Relaxed structures from a DFT study of W substituting for Si at the (114)[1-10] symmetric tilt grain boundary in C11b WSi2

They can include metastable forms and reference structures, such as a clean host or a free molecule. Learned potentials proposed many of the starting structures, and made any amorphous part.

A slab (95 Si and 49 W atoms), relaxed in r2SCAN with the first 24 atoms held:
144
Lattice="6.8128 -5.9878 0 6.8128 5.9878 0 0 0 37.21" pbc="T T F"
Si 1.984 0.124 16.901
Si 6.526 0.124 16.901
Si 11.068 0.124 16.901
Si 6.538 -2.527 17.208
Si 4.267 3.461 17.208
Si 8.809 3.461 17.208
W 6.48 -5.102 17.763
W 4.209 0.886 17.763
W 8.751 0.886 17.763
Si 4.564 -1.54 18.155
Si 9.106 -1.54 18.155
Si 6.835 4.448 18.155
Si 7.688 -3.392 19.041
Si 5.416 2.596 19.041
Si 9.958 2.596 19.041
W 2.389 -0.975 19.374
W 6.931 -0.975 19.374
W 11.473 -0.975 19.374
Si 2.749 1.519 19.88
Si 7.291 1.519 19.88
Si 11.833 1.519 19.88
Si 4.812 -1.76 20.519
Si 9.355 -1.76 20.519
Si 7.083 4.228 20.519
Si 6.553 -5.511 6.497
Si 4.282 0.476 6.497
Si 8.824 0.476 6.497
W 2.011 0.801 7.522
W 6.553 0.801 7.522
W 11.095 0.801 7.522
Si 1.989 -1.67 7.927
Si 6.531 -1.67 7.927
Si 11.073 -1.67 7.927
Si 6.546 -4.018 8.268
Si 4.276 1.97 8.268
Si 8.817 1.97 8.268
W 4.268 -0.77 8.923
W 8.81 -0.77 8.923
W 6.539 5.218 8.923
Si 4.272 -3.314 9.294
Si 8.814 -3.314 9.294
Si 6.543 2.674 9.294
Si 1.999 0.068 9.887
Si 6.541 0.068 9.887
Si 11.082 0.068 9.887
W 6.542 -2.485 10.414
W 4.271 3.503 10.414
W 8.813 3.503 10.414
Si 6.541 -5.044 10.833
Si 4.27 0.944 10.833
Si 8.812 0.944 10.833
Si 4.27 -1.641 11.351
Si 8.812 -1.641 11.351
Si 6.541 4.347 11.351
W 8.813 -4.192 11.864
W 6.542 1.796 11.864
W 11.084 1.796 11.864
Si 1.999 -0.769 12.36
Si 6.541 -0.769 12.36
Si 11.083 -0.769 12.36
Si 6.542 -3.347 12.845
Si 4.271 2.641 12.845
Si 8.812 2.641 12.845
W 4.27 0.079 13.333
W 8.812 0.079 13.333
W 13.354 0.079 13.333
Si 4.269 -2.494 13.858
Si 8.811 -2.494 13.858
Si 6.54 3.493 13.858
Si 2 0.923 14.329
Si 6.542 0.923 14.329
Si 11.084 0.923 14.329
W 1.998 -1.629 14.841
W 6.54 -1.629 14.841
W 11.082 -1.629 14.841
Si 6.549 -4.224 15.323
Si 4.278 1.764 15.323
Si 8.82 1.763 15.323
Si 4.258 -0.766 15.773
Si 8.8 -0.766 15.773
Si 6.529 5.222 15.773
W 4.295 -3.345 16.299
W 8.837 -3.345 16.299
W 6.566 2.643 16.299
W 7.21 -5.22 20.931
W 4.938 0.769 20.924
W 9.482 0.769 20.923
Si 7.103 -2.661 21.402
Si 4.833 3.329 21.408
Si 9.375 3.329 21.408
Si 2.621 -0.077 21.881
Si 7.165 -0.076 21.878
Si 11.711 -0.077 21.881
W 4.877 -3.505 22.371
W 9.407 -3.504 22.37
W 7.142 2.487 22.369
Si 4.884 -0.915 22.913
Si 9.431 -0.914 22.913
Si 7.159 5.076 22.937
Si 7.147 -4.354 23.373
Si 4.872 1.637 23.361
Si 9.421 1.638 23.361
W 2.616 -1.786 23.862
W 7.161 -1.787 23.855
W 4.891 4.202 23.862
Si 2.601 0.774 24.38
Si 7.152 0.784 24.361
Si 11.705 0.775 24.381
Si 4.887 -2.64 24.841
Si 9.426 -2.64 24.84
Si 7.157 3.354 24.864
W 4.867 -0.063 25.341
W 9.445 -0.063 25.341
W 0.343 -0.062 25.408
Si 7.156 -3.529 25.89
Si 4.89 2.487 25.866
Si 9.422 2.486 25.866
Si 7.156 -0.873 26.305
Si 2.595 -0.942 26.383
Si 11.715 -0.941 26.383
W 2.604 1.634 26.793
W 11.709 1.635 26.795
W 7.157 1.653 26.779
Si 4.863 -1.785 27.289
Si 9.451 -1.785 27.29
Si 7.156 4.224 27.392
Si 4.875 0.781 27.889
Si 9.437 0.781 27.888
W 7.158 -2.44 28.234
W 4.832 3.296 28.31
W 9.479 3.298 28.309
W 7.158 -5.002 28.391
Si 2.627 -0.057 28.874
Si 11.686 -0.053 28.879
Si 7.157 0.09 28.919
Si 7.158 2.408 29.24
Si 5.096 -3.554 29.278
Si 9.224 -3.553 29.274
W 4.88 -1.073 29.675
W 9.433 -1.07 29.674
W 7.157 4.814 29.792
Si 2.658 -1.448 30.768
Si 11.656 -1.449 30.767
Si 7.156 -1.336 30.75

A slab (95 Si and 49 W atoms), relaxed in r2SCAN with the first 24 atoms held:
144
Lattice="6.8128 -5.9878 0 6.8128 5.9878 0 0 0 37.21" pbc="T T F"
Si 1.984 0.124 16.901
Si 6.526 0.124 16.901
Si 11.068 0.124 16.901
Si 6.538 -2.527 17.208
Si 4.267 3.461 17.208
Si 8.809 3.461 17.208
W 6.48 -5.102 17.763
W 4.209 0.886 17.763
W 8.751 0.886 17.763
Si 4.564 -1.54 18.155
Si 9.106 -1.54 18.155
Si 6.835 4.448 18.155
Si 7.688 -3.392 19.041
Si 5.416 2.596 19.041
Si 9.958 2.596 19.041
W 2.389 -0.975 19.374
W 6.931 -0.975 19.374
W 11.473 -0.975 19.374
Si 2.749 1.519 19.88
Si 7.291 1.519 19.88
Si 11.833 1.519 19.88
Si 4.812 -1.76 20.519
Si 9.355 -1.76 20.519
Si 7.083 4.228 20.519
Si 6.554 -5.511 6.497
Si 4.283 0.476 6.497
Si 8.825 0.476 6.497
W 2.011 0.801 7.522
W 6.553 0.801 7.522
W 11.095 0.801 7.522
Si 1.988 -1.67 7.927
Si 6.53 -1.67 7.927
Si 11.073 -1.67 7.927
Si 6.547 -4.018 8.269
Si 4.276 1.97 8.268
Si 8.818 1.97 8.268
W 4.268 -0.77 8.923
W 8.81 -0.77 8.923
W 6.539 5.218 8.923
Si 4.272 -3.314 9.294
Si 8.814 -3.314 9.294
Si 6.543 2.674 9.294
Si 1.999 0.068 9.887
Si 6.541 0.068 9.887
Si 11.082 0.068 9.887
W 6.542 -2.485 10.414
W 4.271 3.503 10.414
W 8.813 3.503 10.414
Si 6.541 -5.044 10.833
Si 4.27 0.944 10.833
Si 8.812 0.944 10.833
Si 4.27 -1.641 11.351
Si 8.812 -1.641 11.351
Si 6.541 4.347 11.351
W 8.813 -4.192 11.864
W 6.542 1.796 11.864
W 11.084 1.796 11.864
Si 1.999 -0.769 12.36
Si 6.541 -0.769 12.36
Si 11.083 -0.769 12.36
Si 6.542 -3.347 12.845
Si 4.271 2.641 12.845
Si 8.812 2.641 12.845
W 4.27 0.079 13.334
W 8.812 0.079 13.334
W 13.354 0.079 13.334
Si 4.269 -2.494 13.858
Si 8.811 -2.494 13.858
Si 6.54 3.494 13.858
Si 2 0.923 14.329
Si 6.542 0.923 14.329
Si 11.084 0.923 14.329
W 1.998 -1.63 14.841
W 6.54 -1.63 14.841
W 11.082 -1.63 14.841
Si 6.549 -4.224 15.323
Si 4.278 1.764 15.323
Si 8.82 1.764 15.323
Si 4.258 -0.766 15.773
Si 8.8 -0.766 15.773
Si 6.529 5.222 15.773
W 4.295 -3.346 16.299
W 8.837 -3.345 16.299
W 6.566 2.642 16.299
W 7.21 -5.218 20.927
W 4.938 0.77 20.923
W 9.481 0.77 20.923
Si 7.104 -2.658 21.408
Si 4.832 3.328 21.405
Si 9.375 3.328 21.406
Si 2.623 -0.076 21.88
Si 7.165 -0.074 21.88
Si 11.708 -0.076 21.88
W 4.87 -3.502 22.371
W 9.413 -3.502 22.372
W 7.142 2.486 22.378
Si 4.886 -0.916 22.913
Si 9.431 -0.916 22.914
Si 7.159 5.078 22.924
Si 7.146 -4.354 23.366
Si 4.873 1.636 23.361
Si 9.419 1.636 23.361
W 2.62 -1.781 23.864
W 7.161 -1.785 23.86
W 4.889 4.207 23.864
Si 2.613 0.774 24.374
Si 7.153 0.754 24.362
Si 11.694 0.774 24.374
Si 4.888 -2.635 24.846
Si 9.424 -2.635 24.846
Si 7.157 3.366 24.845
W 4.888 -0.065 25.348
W 9.424 -0.065 25.348
W 0.343 -0.058 25.362
Si 7.156 -3.486 25.863
Si 4.882 2.496 25.864
Si 9.431 2.497 25.865
Si 2.6 -0.926 26.39
Si 7.156 -0.897 26.433
Si 11.712 -0.926 26.391
W 2.635 1.644 26.799
W 7.156 1.636 26.816
W 11.68 1.644 26.799
Si 4.867 -1.81 27.319
Si 9.447 -1.811 27.32
Si 7.157 4.228 27.389
Si 7.156 -5.135 27.889
Si 4.886 0.758 27.872
Si 9.428 0.757 27.87
W 7.157 -2.607 28.287
W 4.917 3.341 28.299
W 9.398 3.341 28.298
Si 2.64 0.087 28.899
Si 11.673 0.089 28.901
W 7.158 0.474 29.107
Si 4.91 -3.519 29.279
Si 9.406 -3.52 29.278
W 4.876 -1.063 29.68
W 9.438 -1.063 29.679
Si 7.162 2.781 29.721
W 7.157 5.119 29.74
Si 7.157 -1.42 30.688
Si 2.601 -1.306 30.748
Si 11.713 -1.308 30.746

A slab (95 Si and 49 W atoms), relaxed in r2SCAN with the first 24 atoms held:
144
Lattice="6.8128 -5.9878 0 6.8128 5.9878 0 0 0 37.21" pbc="T T F"
Si 1.984 0.124 16.901
Si 6.526 0.124 16.901
Si 11.068 0.124 16.901
Si 6.538 -2.527 17.208
Si 4.267 3.461 17.208
Si 8.809 3.461 17.208
W 6.48 -5.102 17.763
W 4.209 0.886 17.763
W 8.751 0.886 17.763
Si 4.564 -1.54 18.155
Si 9.106 -1.54 18.155
Si 6.835 4.448 18.155
Si 7.688 -3.392 19.041
Si 5.416 2.596 19.041
Si 9.958 2.596 19.041
W 2.389 -0.975 19.374
W 6.931 -0.975 19.374
W 11.473 -0.975 19.374
Si 2.749 1.519 19.88
Si 7.291 1.519 19.88
Si 11.833 1.519 19.88
Si 4.812 -1.76 20.519
Si 9.355 -1.76 20.519
Si 7.083 4.228 20.519
Si 6.553 -5.511 6.497
Si 4.282 0.477 6.497
Si 8.824 0.477 6.497
W 2.011 0.802 7.522
W 6.553 0.802 7.522
W 11.095 0.802 7.522
Si 1.989 -1.669 7.927
Si 6.531 -1.669 7.927
Si 11.073 -1.669 7.927
Si 6.546 -4.018 8.268
Si 4.276 1.97 8.268
Si 8.817 1.97 8.268
W 4.269 -0.77 8.923
W 8.811 -0.77 8.923
W 6.54 5.218 8.923
Si 4.272 -3.313 9.294
Si 8.814 -3.313 9.294
Si 6.543 2.674 9.294
Si 1.999 0.069 9.887
Si 6.541 0.069 9.887
Si 11.083 0.069 9.887
W 6.542 -2.485 10.414
W 4.271 3.503 10.414
W 8.813 3.503 10.414
Si 6.541 -5.044 10.833
Si 4.27 0.944 10.833
Si 8.812 0.944 10.833
Si 4.27 -1.64 11.351
Si 8.812 -1.64 11.351
Si 6.541 4.347 11.351
W 8.813 -4.191 11.864
W 6.542 1.797 11.864
W 11.084 1.797 11.864
Si 1.999 -0.769 12.36
Si 6.541 -0.769 12.36
Si 11.083 -0.769 12.36
Si 6.542 -3.347 12.845
Si 4.271 2.641 12.845
Si 8.813 2.641 12.845
W 4.27 0.079 13.334
W 8.812 0.079 13.334
W 13.354 0.079 13.334
Si 4.269 -2.494 13.858
Si 8.811 -2.494 13.858
Si 6.54 3.494 13.858
Si 2 0.923 14.329
Si 6.542 0.923 14.329
Si 11.084 0.923 14.329
W 1.998 -1.629 14.841
W 6.54 -1.629 14.841
W 11.082 -1.629 14.841
Si 6.549 -4.224 15.323
Si 4.278 1.764 15.323
Si 8.82 1.764 15.323
Si 4.258 -0.766 15.773
Si 8.8 -0.766 15.773
Si 6.529 5.222 15.773
W 4.295 -3.345 16.298
W 8.837 -3.345 16.299
W 6.566 2.642 16.299
W 7.207 -5.219 20.925
W 4.939 0.769 20.925
W 9.479 0.767 20.926
Si 7.103 -2.659 21.408
Si 4.833 3.329 21.408
Si 9.373 3.324 21.398
Si 2.623 -0.077 21.874
Si 7.166 -0.075 21.882
Si 11.706 -0.075 21.882
W 4.87 -3.502 22.372
W 9.412 -3.502 22.372
W 7.141 2.486 22.372
Si 4.89 -0.914 22.918
Si 9.429 -0.913 22.926
Si 7.155 5.074 22.918
Si 7.143 -4.352 23.363
Si 4.878 1.636 23.364
Si 9.417 1.629 23.363
W 2.618 -1.794 23.841
W 7.16 -1.78 23.866
W 4.889 4.208 23.866
Si 2.61 0.766 24.355
Si 7.152 0.776 24.385
Si 11.694 0.775 24.385
Si 4.887 -2.642 24.849
Si 9.426 -2.634 24.85
Si 7.153 3.346 24.849
W 0.349 -0.06 25.354
W 4.878 -0.06 25.354
W 9.425 -0.066 25.369
Si 7.148 -3.491 25.857
Si 4.892 2.497 25.856
Si 9.427 2.478 25.858
Si 2.613 -0.954 26.281
Si 7.155 -0.907 26.398
Si 11.697 -0.906 26.398
W 7.148 1.648 26.813
W 11.706 1.647 26.812
W 2.614 1.652 26.807
Si 4.899 -1.777 27.337
Si 7.144 4.211 27.336
Si 9.426 -1.793 27.353
Si 7.144 -5.151 27.926
Si 4.897 0.835 27.924
Si 9.426 0.789 27.925
W 9.429 3.355 28.213
W 7.17 -2.646 28.292
W 4.872 3.341 28.29
Si 2.611 -0.205 28.625
Si 7.123 0.115 28.992
Si 11.729 0.113 28.991
Si 4.801 -3.454 29.322
Si 7.251 2.532 29.321
W 9.434 -3.682 29.446
W 9.425 -1.114 29.747
W 4.822 -0.941 29.718
W 7.217 5.044 29.718
Si 7.13 -1.484 30.716
Si 11.718 -1.487 30.715
Si 2.614 0.042 30.919

A slab (96 Si and 48 W atoms), relaxed in r2SCAN with the first 24 atoms held:
144
Lattice="6.8128 -5.9878 0 6.8128 5.9878 0 0 0 37.21" pbc="T T F"
Si 1.984 0.124 16.901
Si 6.526 0.124 16.901
Si 11.068 0.124 16.901
Si 6.538 -2.527 17.208
Si 4.267 3.461 17.208
Si 8.809 3.461 17.208
W 6.48 -5.102 17.763
W 4.209 0.886 17.763
W 8.751 0.886 17.763
Si 4.564 -1.54 18.155
Si 9.106 -1.54 18.155
Si 6.835 4.448 18.155
Si 7.688 -3.392 19.041
Si 5.416 2.596 19.041
Si 9.958 2.596 19.041
W 2.389 -0.975 19.374
W 6.931 -0.975 19.374
W 11.473 -0.975 19.374
Si 2.749 1.519 19.88
Si 7.291 1.519 19.88
Si 11.833 1.519 19.88
Si 4.812 -1.76 20.519
Si 9.355 -1.76 20.519
Si 7.083 4.228 20.519
Si 6.554 -5.511 6.497
Si 4.283 0.476 6.497
Si 8.824 0.476 6.497
W 2.011 0.801 7.522
W 6.553 0.801 7.522
W 11.095 0.801 7.522
Si 1.99 -1.67 7.927
Si 6.532 -1.67 7.927
Si 11.074 -1.67 7.927
Si 6.547 -4.018 8.268
Si 4.276 1.97 8.268
Si 8.818 1.97 8.268
W 4.269 -0.77 8.923
W 8.811 -0.77 8.923
W 6.54 5.218 8.923
Si 4.272 -3.314 9.294
Si 8.814 -3.314 9.294
Si 6.543 2.674 9.294
Si 1.999 0.068 9.887
Si 6.541 0.068 9.887
Si 11.083 0.068 9.887
W 6.542 -2.485 10.414
W 4.271 3.503 10.414
W 8.813 3.503 10.414
Si 6.541 -5.044 10.833
Si 4.27 0.944 10.833
Si 8.812 0.944 10.833
Si 4.271 -1.641 11.351
Si 8.812 -1.641 11.351
Si 6.542 4.347 11.351
W 8.813 -4.192 11.864
W 6.542 1.796 11.864
W 11.084 1.796 11.864
Si 2 -0.769 12.36
Si 6.541 -0.769 12.36
Si 11.083 -0.769 12.36
Si 6.542 -3.347 12.845
Si 4.271 2.64 12.845
Si 8.813 2.641 12.845
W 4.27 0.079 13.333
W 8.812 0.079 13.333
W 13.354 0.079 13.333
Si 4.269 -2.494 13.858
Si 8.811 -2.494 13.858
Si 6.54 3.493 13.858
Si 2.001 0.923 14.329
Si 6.542 0.923 14.329
Si 11.084 0.923 14.329
W 1.998 -1.629 14.841
W 6.54 -1.629 14.841
W 11.082 -1.63 14.841
Si 6.549 -4.224 15.323
Si 4.278 1.764 15.323
Si 8.82 1.764 15.323
Si 4.258 -0.766 15.773
Si 8.8 -0.766 15.773
Si 6.529 5.222 15.773
W 4.295 -3.345 16.298
W 8.837 -3.345 16.299
W 6.566 2.642 16.299
W 7.209 -5.219 20.923
W 4.94 0.769 20.923
W 9.48 0.768 20.924
Si 7.103 -2.659 21.408
Si 4.833 3.328 21.408
Si 9.373 3.324 21.399
Si 2.623 -0.076 21.876
Si 7.165 -0.076 21.883
Si 11.706 -0.075 21.883
W 4.871 -3.503 22.37
W 9.412 -3.502 22.37
W 7.14 2.485 22.37
Si 4.89 -0.914 22.919
Si 9.429 -0.914 22.924
Si 7.154 5.073 22.919
Si 7.143 -4.354 23.364
Si 4.877 1.634 23.364
Si 9.417 1.631 23.363
W 2.618 -1.793 23.842
W 7.163 -1.784 23.863
W 4.886 4.204 23.863
Si 2.61 0.775 24.364
Si 7.155 0.774 24.383
Si 11.691 0.774 24.384
Si 9.426 -2.636 24.85
Si 4.887 -2.64 24.851
Si 7.153 3.348 24.851
W 0.342 -0.063 25.345
W 4.884 -0.063 25.345
W 9.426 -0.064 25.362
Si 7.153 -3.495 25.87
Si 4.886 2.493 25.87
Si 9.426 2.478 25.864
Si 2.612 -0.954 26.286
Si 7.161 -0.913 26.394
Si 11.69 -0.914 26.393
W 2.613 1.643 26.805
W 7.147 1.644 26.817
W 11.706 1.645 26.817
Si 4.915 -1.769 27.337
Si 9.426 -1.804 27.333
Si 7.126 4.219 27.337
Si 7.151 -5.145 27.92
Si 4.888 0.842 27.919
Si 9.427 0.794 27.932
W 9.429 3.368 28.219
W 7.17 -2.621 28.3
W 4.87 3.366 28.299
Si 2.612 -0.153 28.617
Si 7.119 0.126 28.945
Si 11.732 0.125 28.943
Si 9.43 -3.646 29.343
Si 4.817 -3.438 29.323
Si 7.232 2.549 29.322
W 9.425 -1.092 29.704
W 4.815 -0.936 29.706
W 7.222 5.05 29.707
Si 7.117 -1.378 30.707
Si 11.732 -1.376 30.708
Si 2.61 0.188 30.849

A slab (95 Si and 49 W atoms), relaxed in r2SCAN with the first 24 atoms held:
144
Lattice="6.8128 -5.9878 0 6.8128 5.9878 0 0 0 37.21" pbc="T T F"
Si 1.984 0.124 16.901
Si 6.526 0.124 16.901
Si 11.068 0.124 16.901
Si 6.538 -2.527 17.208
Si 4.267 3.461 17.208
Si 8.809 3.461 17.208
W 6.48 -5.102 17.763
W 4.209 0.886 17.763
W 8.751 0.886 17.763
Si 4.564 -1.54 18.155
Si 9.106 -1.54 18.155
Si 6.835 4.448 18.155
Si 7.688 -3.392 19.041
Si 5.416 2.596 19.041
Si 9.958 2.596 19.041
W 2.389 -0.975 19.374
W 6.931 -0.975 19.374
W 11.473 -0.975 19.374
Si 2.749 1.519 19.88
Si 7.291 1.519 19.88
Si 11.833 1.519 19.88
Si 4.812 -1.76 20.519
Si 9.355 -1.76 20.519
Si 7.083 4.228 20.519
Si 6.544 -5.225 6.413
Si 8.871 -0.152 6.524
Si 4.223 0.406 6.47
W 7.838 -2.43 7.266
Si 5.57 -1.694 7.287
W 6.572 0.644 7.467
W 11.078 0.751 7.509
W 1.966 0.92 7.491
Si 11.194 -1.691 7.883
Si 8.753 4.277 7.914
Si 8.817 1.829 8.101
Si 4.331 1.897 8.267
Si 6.394 -4.153 8.486
W 6.57 5.274 8.926
W 8.874 -0.829 8.998
W 4.173 -0.749 8.956
Si 4.2 -3.305 9.285
Si 6.577 2.655 9.262
Si 8.907 -3.378 9.392
Si 6.542 0.034 9.847
Si 1.976 0.081 9.887
Si 11.101 0.076 9.899
W 6.519 -2.477 10.39
W 4.282 3.512 10.398
W 8.804 3.505 10.4
Si 4.283 0.953 10.847
Si 8.803 0.975 10.832
Si 6.541 -5.051 10.88
Si 6.555 4.354 11.341
Si 4.268 -1.637 11.353
Si 8.811 -1.647 11.393
W 6.535 1.798 11.844
W 8.814 -4.189 11.87
W 11.086 1.799 11.863
Si 2.001 -0.774 12.357
Si 6.529 -0.763 12.354
Si 11.088 -0.764 12.368
Si 6.544 -3.33 12.826
Si 4.272 2.641 12.846
Si 8.81 2.638 12.836
W 4.265 0.081 13.337
W 8.811 0.08 13.337
W 13.357 0.081 13.339
Si 4.266 -2.495 13.858
Si 8.81 -2.498 13.869
Si 6.542 3.494 13.853
Si 2.001 0.919 14.339
Si 6.539 0.925 14.325
Si 11.084 0.926 14.332
W 1.997 -1.63 14.836
W 6.54 -1.628 14.835
W 11.081 -1.628 14.836
Si 6.547 -4.221 15.321
Si 4.279 1.764 15.324
Si 8.818 1.763 15.322
Si 4.259 -0.766 15.774
Si 8.798 -0.764 15.776
Si 6.529 5.221 15.775
W 4.295 -3.344 16.298
W 8.837 -3.345 16.301
W 6.566 2.643 16.296
W 7.21 -5.219 20.923
W 4.939 0.768 20.922
W 9.481 0.768 20.922
Si 7.103 -2.66 21.406
Si 4.833 3.327 21.407
Si 9.375 3.327 21.406
Si 2.622 -0.077 21.881
Si 7.166 -0.077 21.88
Si 11.708 -0.077 21.881
W 4.87 -3.503 22.368
W 9.413 -3.504 22.368
W 7.142 2.485 22.366
Si 4.887 -0.914 22.92
Si 9.43 -0.914 22.92
Si 7.159 5.073 22.923
Si 7.147 -4.355 23.364
Si 4.877 1.633 23.363
Si 9.417 1.633 23.364
W 2.617 -1.787 23.86
W 7.161 -1.79 23.856
W 4.892 4.201 23.86
Si 2.609 0.773 24.375
Si 7.153 0.769 24.374
Si 11.697 0.773 24.375
Si 4.887 -2.641 24.846
Si 9.426 -2.642 24.846
Si 7.157 3.341 24.849
W 4.886 -0.066 25.347
W 9.426 -0.066 25.348
W 0.343 -0.064 25.355
Si 7.156 -3.492 25.872
Si 4.881 2.483 25.866
Si 9.432 2.483 25.867
Si 2.607 -0.92 26.371
Si 7.156 -0.898 26.391
Si 11.705 -0.92 26.371
W 2.619 1.642 26.807
W 11.696 1.641 26.808
W 7.158 1.652 26.8
Si 4.877 -1.787 27.297
Si 9.437 -1.788 27.297
Si 7.156 4.187 27.321
Si 7.157 -5.168 27.932
Si 4.921 0.833 27.933
Si 9.394 0.834 27.935
W 7.157 -2.611 28.257
W 4.87 3.375 28.296
W 9.443 3.376 28.296
Si 2.624 0.096 28.905
Si 11.693 0.101 28.91
Si 7.158 -0.067 29.056
Si 7.158 2.388 29.25
Si 4.982 -3.497 29.303
Si 9.329 -3.5 29.301
W 4.812 -1.038 29.628
W 9.509 -1.042 29.628
W 7.16 4.877 29.695
Si 2.587 -1.331 30.733
Si 11.735 -1.336 30.731

A slab (96 Si and 48 W atoms), relaxed in r2SCAN with the first 24 atoms held:
144
Lattice="6.8128 -5.9878 0 6.8128 5.9878 0 0 0 37.21" pbc="T T F"
Si 1.984 0.124 16.901
Si 6.526 0.124 16.901
Si 11.068 0.124 16.901
Si 6.538 -2.527 17.208
Si 4.267 3.461 17.208
Si 8.809 3.461 17.208
W 6.48 -5.102 17.763
W 4.209 0.886 17.763
W 8.751 0.886 17.763
Si 4.564 -1.54 18.155
Si 9.106 -1.54 18.155
Si 6.835 4.448 18.155
Si 7.688 -3.392 19.041
Si 5.416 2.596 19.041
Si 9.958 2.596 19.041
W 2.389 -0.975 19.374
W 6.931 -0.975 19.374
W 11.473 -0.975 19.374
Si 2.749 1.519 19.88
Si 7.291 1.519 19.88
Si 11.833 1.519 19.88
Si 4.812 -1.76 20.519
Si 9.355 -1.76 20.519
Si 7.083 4.228 20.519
Si 6.545 -5.453 6.476
Si 8.813 0.001 6.479
Si 4.262 0.522 6.475
Si 8.699 -2.508 6.918
W 6.514 0.814 7.516
W 11.111 0.807 7.515
W 1.998 0.902 7.487
Si 1.997 -1.708 7.928
Si 6.592 -1.639 7.916
Si 11.019 -1.638 7.904
Si 8.811 1.844 8.165
Si 4.277 1.963 8.299
Si 6.532 -4.086 8.361
W 4.265 -0.756 8.894
W 6.549 5.237 8.906
W 8.81 -0.807 8.989
Si 4.221 -3.305 9.277
Si 6.579 2.675 9.289
Si 8.819 -3.343 9.373
Si 2.002 0.078 9.861
Si 6.54 0.081 9.885
Si 11.081 0.077 9.888
W 6.537 -2.49 10.4
W 4.273 3.499 10.406
W 8.811 3.519 10.403
Si 6.538 -5.052 10.847
Si 4.273 0.939 10.838
Si 8.812 0.972 10.833
Si 4.267 -1.637 11.336
Si 6.544 4.352 11.339
Si 8.811 -1.641 11.388
W 8.812 -4.192 11.873
W 6.538 1.796 11.866
W 11.085 1.797 11.867
Si 1.999 -0.769 12.35
Si 6.536 -0.764 12.361
Si 11.086 -0.766 12.363
Si 6.541 -3.347 12.847
Si 4.27 2.642 12.845
Si 8.812 2.643 12.839
W 4.268 0.079 13.331
W 8.811 0.08 13.338
W 13.355 0.078 13.334
Si 4.267 -2.492 13.854
Si 8.81 -2.496 13.867
Si 6.54 3.496 13.856
Si 2.001 0.921 14.334
Si 6.541 0.927 14.329
Si 11.085 0.927 14.329
W 1.998 -1.628 14.838
W 6.539 -1.628 14.838
W 11.082 -1.628 14.839
Si 6.548 -4.224 15.323
Si 4.277 1.764 15.323
Si 8.819 1.765 15.323
Si 4.257 -0.766 15.773
Si 8.8 -0.764 15.774
Si 6.529 5.221 15.774
W 4.296 -3.344 16.298
W 8.837 -3.345 16.303
W 6.565 2.643 16.298
W 7.21 -5.219 20.923
W 4.939 0.768 20.922
W 9.482 0.768 20.923
Si 7.103 -2.66 21.407
Si 4.833 3.327 21.407
Si 9.375 3.327 21.407
Si 2.623 -0.077 21.881
Si 7.166 -0.077 21.88
Si 11.708 -0.077 21.881
W 4.87 -3.503 22.368
W 9.413 -3.503 22.368
W 7.142 2.485 22.366
Si 4.887 -0.914 22.92
Si 9.43 -0.914 22.921
Si 7.159 5.073 22.924
Si 7.147 -4.355 23.364
Si 4.877 1.633 23.364
Si 9.417 1.633 23.364
W 2.617 -1.787 23.861
W 7.161 -1.79 23.856
W 4.892 4.201 23.861
Si 2.609 0.773 24.375
Si 7.153 0.769 24.374
Si 11.697 0.773 24.376
Si 4.887 -2.641 24.846
Si 9.426 -2.642 24.846
Si 7.157 3.341 24.849
W 4.886 -0.066 25.348
W 9.426 -0.066 25.348
W 0.343 -0.064 25.355
Si 7.156 -3.492 25.872
Si 4.881 2.483 25.866
Si 9.432 2.483 25.867
Si 2.607 -0.92 26.371
Si 7.156 -0.898 26.392
Si 11.705 -0.92 26.372
W 2.619 1.642 26.808
W 11.696 1.641 26.808
W 7.158 1.652 26.8
Si 4.877 -1.787 27.297
Si 9.437 -1.788 27.297
Si 7.156 4.187 27.321
Si 7.157 -5.168 27.932
Si 4.921 0.833 27.933
Si 9.394 0.834 27.935
W 7.157 -2.611 28.258
W 4.87 3.374 28.296
W 9.443 3.376 28.296
Si 2.624 0.096 28.905
Si 11.693 0.1 28.91
Si 7.158 -0.067 29.057
Si 7.158 2.388 29.25
Si 4.982 -3.497 29.303
Si 9.329 -3.5 29.301
W 4.812 -1.038 29.628
W 9.508 -1.043 29.628
W 7.16 4.877 29.696
Si 2.587 -1.331 30.733
Si 11.735 -1.336 30.731
